Relaxed structures from a DFT study of Nb on Co's site at the basal ⟨a⟩ edge dislocation in Co (P63/mmc)

They can include metastable forms and reference structures, such as a clean host or a free molecule. Learned potentials proposed many of the starting structures, and made any amorphous part.

The defect in the dipole's cell (Co743Nb, net moment 1230 μB), relaxed in RPBE with the first 500 atoms held:
744
Lattice="39.1538 0 0 0.0682 24.4975 2.1788 0 0 8.7151" pbc="T T T"
Co 9.427 5.296 0.511
Co 12.111 5.293 0.528
Co 4.012 5.225 0.642
Co 6.728 5.303 0.561
Co 14.832 5.261 0.603
Co 19.924 0.987 0.742
Co 38.115 0.956 0.746
Co 1.569 1.085 0.725
Co 17.309 1.12 0.718
Co 4.181 1.202 0.7
Co 14.694 1.227 0.691
Co 6.795 1.272 0.68
Co 9.428 1.291 0.673
Co 12.07 1.279 0.676
Co 25.227 4.828 0.71
Co 27.77 4.785 0.712
Co 30.311 4.782 0.713
Co 32.853 4.818 0.712
Co 22.678 4.904 0.705
Co 35.397 4.888 0.71
Co 20.113 5.01 0.694
Co 37.952 4.985 0.704
Co 1.378 5.101 0.686
Co 17.511 5.135 0.667
Co 27.724 0.73 0.791
Co 30.327 0.726 0.792
Co 25.126 0.775 0.777
Co 32.924 0.762 0.779
Co 35.516 0.841 0.763
Co 22.529 0.862 0.76
Co 5.88 9.446 0.857
Co 10.704 9.447 0.927
Co 8.297 9.457 0.914
Co 13.114 9.45 0.887
Co 8.098 3.301 1.234
Co 10.758 3.294 1.22
Co 2.815 3.167 1.345
Co 16.056 3.208 1.316
Co 5.452 3.277 1.287
Co 13.414 3.287 1.257
Co 29.032 2.748 1.447
Co 23.881 2.838 1.432
Co 26.457 2.773 1.443
Co 31.605 2.765 1.446
Co 34.178 2.823 1.438
Co 21.295 2.939 1.408
Co 36.756 2.914 1.421
Co 0.197 3.033 1.391
Co 18.688 3.068 1.37
Co 31.555 6.834 1.409
Co 34.058 6.886 1.416
Co 36.555 6.968 1.428
Co 39.034 7.077 1.449
Co 36.426 11.074 1.426
Co 36.335 15.195 1.408
Co 19.091 7.109 1.463
Co 2.326 7.209 1.496
Co 16.668 7.256 1.538
Co 38.873 11.199 1.466
Co 2.159 11.333 1.507
Co 38.774 15.333 1.453
Co 2.073 15.455 1.482
Co 4.541 15.55 1.504
Co 7.018 15.61 1.521
Co 9.498 15.634 1.53
Co 11.977 15.621 1.527
Co 14.454 15.571 1.511
Co 4.726 7.351 1.606
Co 4.603 11.448 1.552
Co 7.053 11.51 1.598
Co 9.497 11.519 1.625
Co 11.937 11.513 1.614
Co 14.385 11.471 1.573
Co 7.105 7.394 1.748
Co 14.284 7.38 1.679
Co 9.499 7.357 1.81
Co 11.901 7.366 1.789
Co 8.084 5.301 2.708
Co 10.768 5.293 2.689
Co 13.466 5.29 2.739
Co 2.685 5.163 2.847
Co 16.184 5.202 2.819
Co 5.364 5.279 2.782
Co 34.017 8.931 2.846
Co 36.408 13.135 2.837
Co 36.248 17.255 2.838
Co 23.828 0.813 2.948
Co 21.228 0.921 2.93
Co 36.815 0.895 2.934
Co 0.264 1.021 2.915
Co 2.875 1.147 2.892
Co 18.617 1.054 2.909
Co 5.487 1.244 2.867
Co 16.001 1.18 2.883
Co 8.109 1.286 2.854
Co 10.75 1.288 2.852
Co 13.384 1.26 2.861
Co 26.499 4.802 2.89
Co 29.041 4.779 2.891
Co 31.582 4.795 2.891
Co 34.124 4.849 2.89
Co 23.953 4.862 2.887
Co 36.673 4.933 2.886
Co 0.084 5.042 2.875
Co 21.398 4.954 2.88
Co 18.818 5.07 2.862
Co 36.488 9.019 2.867
Co 38.945 9.135 2.894
Co 2.234 9.27 2.934
Co 38.848 13.268 2.879
Co 2.138 13.397 2.919
Co 38.682 17.392 2.898
Co 2 17.507 2.923
Co 4.494 17.596 2.936
Co 14.507 17.618 2.94
Co 6.996 17.656 2.944
Co 9.501 17.681 2.947
Co 12.005 17.668 2.946
Co 1.774 21.559 2.94
Co 17.234 21.588 2.938
Co 4.356 21.657 2.92
Co 6.929 21.723 2.91
Co 12.077 21.736 2.91
Co 14.652 21.68 2.919
Co 9.502 21.751 2.907
Co 26.424 0.747 2.964
Co 29.026 0.724 2.973
Co 31.626 0.739 2.966
Co 34.22 0.796 2.95
Co 16.754 9.315 2.956
Co 4.665 9.403 2.997
Co 14.325 9.43 3.032
Co 4.591 13.5 2.958
Co 14.402 13.522 2.971
Co 7.047 13.562 2.987
Co 9.499 13.581 2.998
Co 11.949 13.57 2.994
Co 35.703 21.3 3.024
Co 38.328 21.434 2.974
Co 9.501 9.449 3.107
Co 7.091 9.462 3.068
Co 11.908 9.45 3.091
Co 6.774 3.299 3.437
Co 9.428 3.297 3.399
Co 12.088 3.293 3.412
Co 1.503 3.099 3.549
Co 17.375 3.14 3.523
Co 4.133 3.23 3.496
Co 14.736 3.26 3.465
Co 25.169 2.801 3.617
Co 27.744 2.755 3.625
Co 30.319 2.752 3.626
Co 32.892 2.789 3.622
Co 22.59 2.884 3.6
Co 35.466 2.864 3.609
Co 19.995 3.001 3.57
Co 38.051 2.971 3.586
Co 32.807 6.855 3.591
Co 35.308 6.923 3.6
Co 37.798 7.02 3.615
Co 1.109 7.141 3.646
Co 35.2 11.022 3.585
Co 37.65 11.134 3.625
Co 37.553 15.265 3.612
Co 0.845 15.397 3.647
Co 3.142 19.59 3.646
Co 15.861 19.616 3.647
Co 5.689 19.667 3.643
Co 8.231 19.712 3.642
Co 10.772 19.718 3.642
Co 13.314 19.685 3.644
Co 36.955 23.383 3.635
Co 0.411 23.512 3.613
Co 18.601 23.545 3.607
Co 3.012 23.633 3.595
Co 5.606 23.722 3.579
Co 13.402 23.739 3.573
Co 15.998 23.662 3.589
Co 8.2 23.768 3.565
Co 10.802 23.773 3.561
Co 17.873 7.18 3.671
Co 3.531 7.281 3.721
Co 0.939 11.266 3.665
Co 3.38 11.396 3.708
Co 15.61 11.429 3.727
Co 3.305 15.506 3.672
Co 5.779 15.585 3.692
Co 8.258 15.627 3.706
Co 10.738 15.632 3.709
Co 13.216 15.601 3.699
Co 37.147 19.369 3.677
Co 0.583 19.487 3.654
Co 31.726 23.219 3.678
Co 34.343 23.275 3.661
Co 15.473 7.331 3.782
Co 5.828 11.487 3.755
Co 8.277 11.519 3.794
Co 10.717 11.517 3.803
Co 13.16 11.499 3.775
Co 5.916 7.396 3.861
Co 13.095 7.382 3.925
Co 8.299 7.373 3.97
Co 10.701 7.354 3.988
Co 6.728 5.302 4.919
Co 9.427 5.296 4.868
Co 12.111 5.294 4.886
Co 14.694 1.227 5.049
Co 6.795 1.272 5.037
Co 9.428 1.291 5.031
Co 12.07 1.279 5.034
Co 1.378 5.101 5.043
Co 17.511 5.135 5.024
Co 4.011 5.226 4.999
Co 14.831 5.261 4.96
Co 35.254 8.971 5.035
Co 37.628 13.2 5.037
Co 27.724 0.73 5.149
Co 25.126 0.775 5.135
Co 32.924 0.762 5.137
Co 35.516 0.841 5.121
Co 22.529 0.862 5.118
Co 19.924 0.987 5.099
Co 38.115 0.956 5.104
Co 1.569 1.085 5.083
Co 17.309 1.12 5.075
Co 4.181 1.202 5.058
Co 25.227 4.828 5.067
Co 27.77 4.785 5.07
Co 30.311 4.782 5.07
Co 32.853 4.818 5.07
Co 22.678 4.904 5.063
Co 35.397 4.888 5.068
Co 20.113 5.01 5.052
Co 37.952 4.985 5.061
Co 37.719 9.074 5.058
Co 1.014 9.201 5.09
Co 3.45 9.34 5.14
Co 0.915 13.334 5.078
Co 3.363 13.453 5.117
Co 37.459 17.326 5.054
Co 0.76 17.452 5.092
Co 3.245 17.555 5.109
Co 5.744 17.63 5.119
Co 13.257 17.647 5.123
Co 8.248 17.673 5.125
Co 10.753 17.679 5.126
Co 0.477 21.499 5.134
Co 3.067 21.612 5.108
Co 15.941 21.639 5.106
Co 5.642 21.695 5.093
Co 8.215 21.742 5.087
Co 10.789 21.749 5.087
Co 13.364 21.713 5.092
Co 30.327 0.726 5.15
Co 5.88 9.446 5.214
Co 15.539 9.382 5.171
Co 13.114 9.45 5.245
Co 5.819 13.536 5.153
Co 8.274 13.576 5.174
Co 10.724 13.579 5.176
Co 13.175 13.552 5.164
Co 34.384 21.243 5.232
Co 37.018 21.367 5.176
Co 10.704 9.447 5.285
Co 8.297 9.457 5.272
Co 5.452 3.278 5.645
Co 8.099 3.301 5.591
Co 10.759 3.294 5.577
Co 13.414 3.287 5.615
Co 0.197 3.033 5.748
Co 18.688 3.068 5.727
Co 2.815 3.167 5.703
Co 16.056 3.208 5.674
Co 6.902 23.75 5.75
Co 9.5 23.775 5.739
Co 12.103 23.761 5.744
Co 29.031 2.748 5.805
Co 23.881 2.838 5.789
Co 26.457 2.773 5.801
Co 31.605 2.765 5.803
Co 34.178 2.823 5.795
Co 21.295 2.939 5.766
Co 36.756 2.914 5.778
Co 31.555 6.834 5.767
Co 34.058 6.886 5.774
Co 36.555 6.968 5.786
Co 19.091 7.109 5.82
Co 39.034 7.077 5.806
Co 36.426 11.074 5.784
Co 38.873 11.199 5.823
Co 36.335 15.195 5.766
Co 38.774 15.333 5.81
Co 2.073 15.455 5.839
Co 38.447 19.429 5.842
Co 1.865 19.542 5.828
Co 4.416 19.633 5.823
Co 6.96 19.694 5.821
Co 9.501 19.72 5.82
Co 12.043 19.706 5.822
Co 14.587 19.655 5.824
Co 33.036 23.24 5.85
Co 35.649 23.324 5.827
Co 38.261 23.447 5.803
Co 19.906 23.478 5.797
Co 1.712 23.575 5.783
Co 17.298 23.608 5.777
Co 4.309 23.683 5.766
Co 14.7 23.706 5.76
Co 2.326 7.209 5.854
Co 16.668 7.256 5.895
Co 2.159 11.333 5.865
Co 4.603 11.448 5.91
Co 14.385 11.471 5.93
Co 4.541 15.55 5.861
Co 7.018 15.61 5.879
Co 9.498 15.634 5.888
Co 11.977 15.621 5.884
Co 14.454 15.571 5.869
Co 35.831 19.305 5.878
Co 4.726 7.352 5.964
Co 14.284 7.38 6.036
Co 7.053 11.51 5.956
Co 9.497 11.519 5.982
Co 11.937 11.513 5.972
Co 7.105 7.393 6.106
Co 11.901 7.366 6.147
Co 9.498 7.357 6.167
Co 10.768 5.293 7.047
Co 5.364 5.28 7.14
Co 8.084 5.301 7.065
Co 13.467 5.29 7.097
Co 2.875 1.147 7.249
Co 5.487 1.244 7.225
Co 16.001 1.18 7.24
Co 8.109 1.286 7.211
Co 10.75 1.288 7.21
Co 13.385 1.26 7.218
Co 26.499 4.802 7.247
Co 29.041 4.779 7.249
Co 31.582 4.795 7.249
Co 34.124 4.849 7.248
Co 23.953 4.862 7.244
Co 36.673 4.933 7.244
Co 0.084 5.042 7.233
Co 21.398 4.954 7.237
Co 18.818 5.07 7.22
Co 2.685 5.163 7.205
Co 16.184 5.202 7.176
Co 34.017 8.931 7.204
Co 36.488 9.019 7.225
Co 36.408 13.135 7.194
Co 38.848 13.268 7.237
Co 36.248 17.255 7.195
Co 26.424 0.747 7.322
Co 29.026 0.724 7.33
Co 31.626 0.739 7.323
Co 23.828 0.813 7.305
Co 34.22 0.796 7.308
Co 21.228 0.921 7.288
Co 36.815 0.895 7.292
Co 0.264 1.021 7.273
Co 18.617 1.054 7.266
Co 38.945 9.135 7.252
Co 2.234 9.27 7.291
Co 16.754 9.314 7.314
Co 2.138 13.397 7.276
Co 4.591 13.5 7.315
Co 14.402 13.522 7.328
Co 7.047 13.562 7.345
Co 38.682 17.392 7.256
Co 2 17.507 7.28
Co 4.494 17.596 7.293
Co 14.507 17.618 7.297
Co 6.996 17.656 7.302
Co 9.501 17.681 7.305
Co 12.005 17.668 7.304
Co 38.328 21.434 7.332
Co 1.774 21.558 7.298
Co 17.234 21.588 7.296
Co 4.356 21.658 7.278
Co 6.929 21.723 7.268
Co 12.077 21.736 7.267
Co 14.652 21.68 7.276
Co 9.502 21.751 7.265
Co 4.665 9.403 7.354
Co 14.325 9.43 7.389
Co 7.091 9.461 7.426
Co 11.908 9.45 7.449
Co 9.499 13.581 7.356
Co 11.949 13.57 7.351
Co 35.703 21.3 7.382
Co 9.501 9.449 7.464
Co 6.773 3.299 7.794
Co 9.428 3.296 7.756
Co 12.088 3.293 7.769
Co 14.736 3.26 7.823
Co 19.995 3.001 7.927
Co 38.051 2.971 7.944
Co 1.503 3.099 7.906
Co 17.375 3.14 7.881
Co 4.133 3.23 7.853
Co 32.807 6.855 7.948
Co 35.2 11.022 7.943
Co 5.605 23.722 7.937
Co 13.402 23.739 7.93
Co 15.998 23.662 7.947
Co 8.2 23.768 7.922
Co 10.802 23.773 7.919
Co 25.169 2.801 7.975
Co 27.744 2.755 7.982
Co 30.319 2.752 7.983
Co 32.892 2.789 7.979
Co 22.59 2.884 7.958
Co 35.466 2.864 7.967
Co 35.308 6.923 7.958
Co 37.798 7.02 7.973
Co 1.109 7.141 8.003
Co 17.873 7.18 8.028
Co 37.65 11.134 7.982
Co 0.939 11.266 8.022
Co 37.553 15.265 7.969
Co 0.845 15.397 8.005
Co 3.305 15.506 8.03
Co 5.779 15.585 8.049
Co 37.147 19.368 8.035
Co 0.583 19.487 8.012
Co 3.142 19.59 8.003
Co 15.861 19.616 8.005
Co 5.689 19.667 8
Co 8.231 19.712 7.999
Co 10.772 19.718 8
Co 13.314 19.685 8.001
Co 31.726 23.219 8.035
Co 34.343 23.275 8.018
Co 36.955 23.383 7.993
Co 0.411 23.512 7.971
Co 18.601 23.545 7.965
Co 3.012 23.633 7.953
Co 3.531 7.281 8.078
Co 15.473 7.33 8.139
Co 3.38 11.396 8.066
Co 15.61 11.429 8.085
Co 5.828 11.487 8.112
Co 13.16 11.5 8.132
Co 8.258 15.627 8.063
Co 10.738 15.632 8.067
Co 13.216 15.601 8.056
Co 5.916 7.397 8.218
Co 8.276 11.519 8.152
Co 10.717 11.517 8.16
Co 8.298 7.372 8.327
Co 10.701 7.354 8.346
Co 13.095 7.382 8.282
Co 35.254 8.971 9.392
Co 37.719 9.074 9.416
Co 1.014 9.201 9.448
Co 37.628 13.2 9.395
Co 0.915 13.334 9.435
Co 37.459 17.326 9.411
Co 0.76 17.452 9.449
Co 5.642 21.695 9.45
Co 8.215 21.742 9.444
Co 10.789 21.749 9.444
Co 13.364 21.713 9.449
Co 3.45 9.34 9.498
Co 15.539 9.382 9.529
Co 3.363 13.453 9.475
Co 5.819 13.536 9.511
Co 8.274 13.576 9.531
Co 10.724 13.579 9.534
Co 13.175 13.551 9.521
Co 3.245 17.555 9.466
Co 5.744 17.63 9.477
Co 13.257 17.647 9.48
Co 8.248 17.673 9.482
Co 10.753 17.679 9.484
Co 37.018 21.367 9.533
Co 0.477 21.499 9.492
Co 3.066 21.612 9.465
Co 15.941 21.639 9.463
Co 34.384 21.243 9.589
Co 1.712 23.575 10.14
Co 17.298 23.608 10.134
Co 4.309 23.683 10.124
Co 6.902 23.75 10.108
Co 14.7 23.706 10.117
Co 9.5 23.776 10.097
Co 12.103 23.761 10.102
Co 35.831 19.305 10.236
Co 38.447 19.429 10.2
Co 1.865 19.542 10.185
Co 4.416 19.632 10.18
Co 6.96 19.694 10.178
Co 9.501 19.72 10.178
Co 12.043 19.706 10.179
Co 14.587 19.655 10.181
Co 33.036 23.24 10.207
Co 35.649 23.324 10.184
Co 38.261 23.447 10.16
Co 19.906 23.478 10.154
Co 26.547 6.838 1.41
Co 29.051 6.814 1.408
Co 24.045 6.895 1.417
Co 21.554 6.985 1.432
Co 26.615 10.916 1.358
Co 29.067 10.913 1.359
Co 31.518 10.926 1.362
Co 24.162 10.976 1.385
Co 33.973 10.979 1.388
Co 21.711 11.091 1.435
Co 21.791 15.215 1.408
Co 19.268 11.229 1.477
Co 16.83 11.37 1.524
Co 19.362 15.362 1.454
Co 16.916 15.484 1.488
Co 29.088 17.142 2.539
Co 31.484 17.119 2.577
Co 26.695 17.228 2.559
Co 26.66 12.929 2.735
Co 29.089 12.973 2.731
Co 31.523 12.978 2.744
Co 33.861 17.12 2.708
Co 24.268 17.205 2.693
Co 24.104 8.941 2.85
Co 26.581 8.883 2.833
Co 29.061 8.86 2.823
Co 31.54 8.877 2.83
Co 24.148 12.986 2.781
Co 33.968 13.028 2.789
Co 21.719 13.148 2.841
Co 21.884 17.275 2.837
Co 21.636 9.034 2.871
Co 19.187 9.165 2.904
Co 19.287 13.296 2.883
Co 16.849 13.427 2.929
Co 19.46 17.422 2.897
Co 16.995 17.536 2.925
Co 22.46 21.326 3.03
Co 19.834 21.464 2.974
Co 25.098 21.239 3.087
Co 27.766 21.223 3.131
Co 30.413 21.198 3.128
Co 33.064 21.207 3.082
Co 27.942 15.045 3.416
Co 30.314 15.044 3.43
Co 27.849 10.908 3.545
Co 30.295 10.914 3.537
Co 32.707 15.041 3.479
Nb 25.461 15.064 3.502
Co 27.799 6.822 3.587
Co 30.303 6.82 3.587
Co 22.798 6.937 3.602
Co 25.295 6.862 3.592
Co 20.318 7.044 3.623
Co 32.746 10.947 3.553
Co 22.926 11.023 3.6
Co 25.388 10.963 3.558
Co 20.484 11.156 3.634
Co 22.961 15.142 3.554
Co 35.126 15.126 3.555
Co 20.564 15.292 3.615
Co 21.212 23.411 3.631
Co 18.048 11.302 3.68
Co 18.136 15.427 3.652
Co 15.684 15.532 3.679
Co 34.491 19.245 3.731
Co 21.01 19.396 3.682
Co 18.42 19.518 3.657
Co 26.45 23.234 3.675
Co 29.094 23.213 3.684
Co 23.827 23.302 3.657
Co 29.072 19.198 3.849
Co 31.765 19.196 3.811
Co 23.673 19.279 3.758
Co 26.392 19.259 3.808
Co 27.853 17.097 4.725
Co 30.271 17.136 4.727
Co 32.664 17.1 4.811
Co 27.835 13.003 4.906
Co 30.291 12.974 4.911
Co 32.739 12.997 4.944
Co 23.109 17.163 4.948
Co 25.478 17.255 4.862
Co 25.342 8.907 5.021
Co 27.82 8.865 5.007
Co 30.298 8.868 5.005
Co 32.779 8.9 5.016
Co 22.868 8.98 5.04
Co 25.401 12.949 5
Co 22.972 13.112 4.99
Co 35.188 13.075 4.992
Co 20.515 13.221 5.039
Co 35.047 17.183 4.959
Co 20.412 9.1 5.066
Co 17.969 9.239 5.106
Co 18.074 13.366 5.086
Co 15.627 13.48 5.13
Co 20.691 17.355 5.051
Co 18.236 17.481 5.093
Co 15.753 17.581 5.112
Co 18.532 21.529 5.134
Co 23.776 21.28 5.237
Co 21.146 21.392 5.179
Co 26.434 21.229 5.299
Co 29.083 21.199 5.315
Co 31.742 21.197 5.287
Co 29.092 15.046 5.603
Co 31.493 15.037 5.629
Co 26.623 10.922 5.732
Co 29.067 10.922 5.714
Co 31.518 10.928 5.721
Co 33.973 10.979 5.746
Co 26.688 15.043 5.698
Co 33.909 15.071 5.694
Co 26.547 6.839 5.768
Co 29.051 6.815 5.765
Co 24.046 6.896 5.775
Co 21.554 6.985 5.789
Co 24.152 10.976 5.759
Co 21.709 11.103 5.79
Co 19.267 11.23 5.836
Co 24.218 15.106 5.758
Co 21.792 15.211 5.767
Co 19.363 15.363 5.815
Co 16.917 15.484 5.846
Co 19.712 19.458 5.846
Co 17.139 19.57 5.829
Co 25.137 23.26 5.848
Co 22.517 23.353 5.824
Co 16.83 11.37 5.882
Co 33.132 19.203 5.949
Co 22.332 19.319 5.88
Co 27.773 23.22 5.859
Co 30.411 23.209 5.859
Co 27.729 19.192 6.012
Co 30.419 19.199 6.01
Co 25.021 19.292 5.99
Co 29.076 17.144 6.891
Co 31.477 17.117 6.934
Co 26.677 17.112 6.97
Co 26.634 12.989 7.127
Co 29.073 12.977 7.083
Co 31.516 12.981 7.102
Co 33.965 13.029 7.146
Co 33.858 17.12 7.064
Co 24.294 17.177 7.082
Co 24.105 8.94 7.211
Co 26.579 8.884 7.194
Co 29.06 8.864 7.181
Co 31.539 8.879 7.187
Co 21.638 9.039 7.228
Co 24.175 13.04 7.167
Co 21.733 13.155 7.194
Co 19.293 13.298 7.241
Co 21.899 17.276 7.185
Co 19.188 9.167 7.262
Co 16.851 13.428 7.287
Co 19.466 17.421 7.255
Co 16.997 17.535 7.282
Co 19.835 21.463 7.333
Co 33.065 21.208 7.439
Co 22.458 21.324 7.382
Co 25.104 21.244 7.463
Co 27.753 21.2 7.486
Co 30.418 21.2 7.482
Co 27.893 15.049 7.803
Co 30.292 15.045 7.786
Co 32.699 15.042 7.835
Co 27.798 6.822 7.944
Co 30.303 6.82 7.944
Co 25.295 6.86 7.948
Co 27.845 10.918 7.898
Co 30.292 10.917 7.894
Co 32.745 10.948 7.909
Co 22.931 11.034 7.949
Co 25.388 10.964 7.916
Co 25.454 15.052 7.852
Co 35.123 15.126 7.911
Co 23.011 15.152 7.911
Co 22.798 6.937 7.959
Co 20.318 7.045 7.98
Co 20.488 11.16 7.991
Co 18.05 11.302 8.037
Co 20.583 15.291 7.971
Co 18.143 15.427 8.009
Co 15.687 15.532 8.037
Co 21.013 19.394 8.039
Co 18.421 19.517 8.014
Co 26.456 23.235 8.032
Co 29.09 23.209 8.038
Co 23.824 23.299 8.015
Co 21.212 23.41 7.989
Co 34.491 19.244 8.089
Co 23.659 19.282 8.111
Co 26.389 19.2 8.182
Co 29.084 19.207 8.193
Co 31.771 19.196 8.165
Co 30.284 17.136 9.082
Co 27.884 17.154 9.091
Co 25.48 17.089 9.2
Co 32.672 17.101 9.169
Co 25.406 13.026 9.334
Co 27.859 12.978 9.274
Co 30.297 12.975 9.267
Co 32.742 12.997 9.301
Co 35.189 13.075 9.349
Co 23.087 17.202 9.31
Co 35.05 17.182 9.317
Co 25.341 8.9 9.377
Co 27.823 8.864 9.363
Co 30.301 8.866 9.361
Co 32.779 8.9 9.373
Co 22.866 8.981 9.397
Co 20.409 9.099 9.422
Co 22.946 13.09 9.35
Co 20.509 13.223 9.397
Co 18.071 13.366 9.442
Co 20.684 17.353 9.408
Co 18.233 17.482 9.45
Co 17.968 9.239 9.463
Co 15.626 13.48 9.488
Co 15.752 17.581 9.469
Co 21.145 21.391 9.535
Co 18.532 21.529 9.491
Co 31.744 21.198 9.644
Co 23.777 21.273 9.6
Co 26.432 21.221 9.65
Co 29.097 21.215 9.664
Co 31.498 15.038 9.983
Co 24.209 15.093 10.012
Co 26.702 15.067 9.952
Co 29.099 15.05 9.959
Co 33.911 15.071 10.051
Co 19.712 19.459 10.202
Co 17.138 19.571 10.187
Co 27.772 23.219 10.216
Co 30.413 23.213 10.219
Co 25.139 23.26 10.202
Co 22.518 23.35 10.182
Co 25.046 19.242 10.307
Co 33.129 19.204 10.309
Co 22.336 19.33 10.253
Co 27.765 19.24 10.359
Co 30.426 19.202 10.37
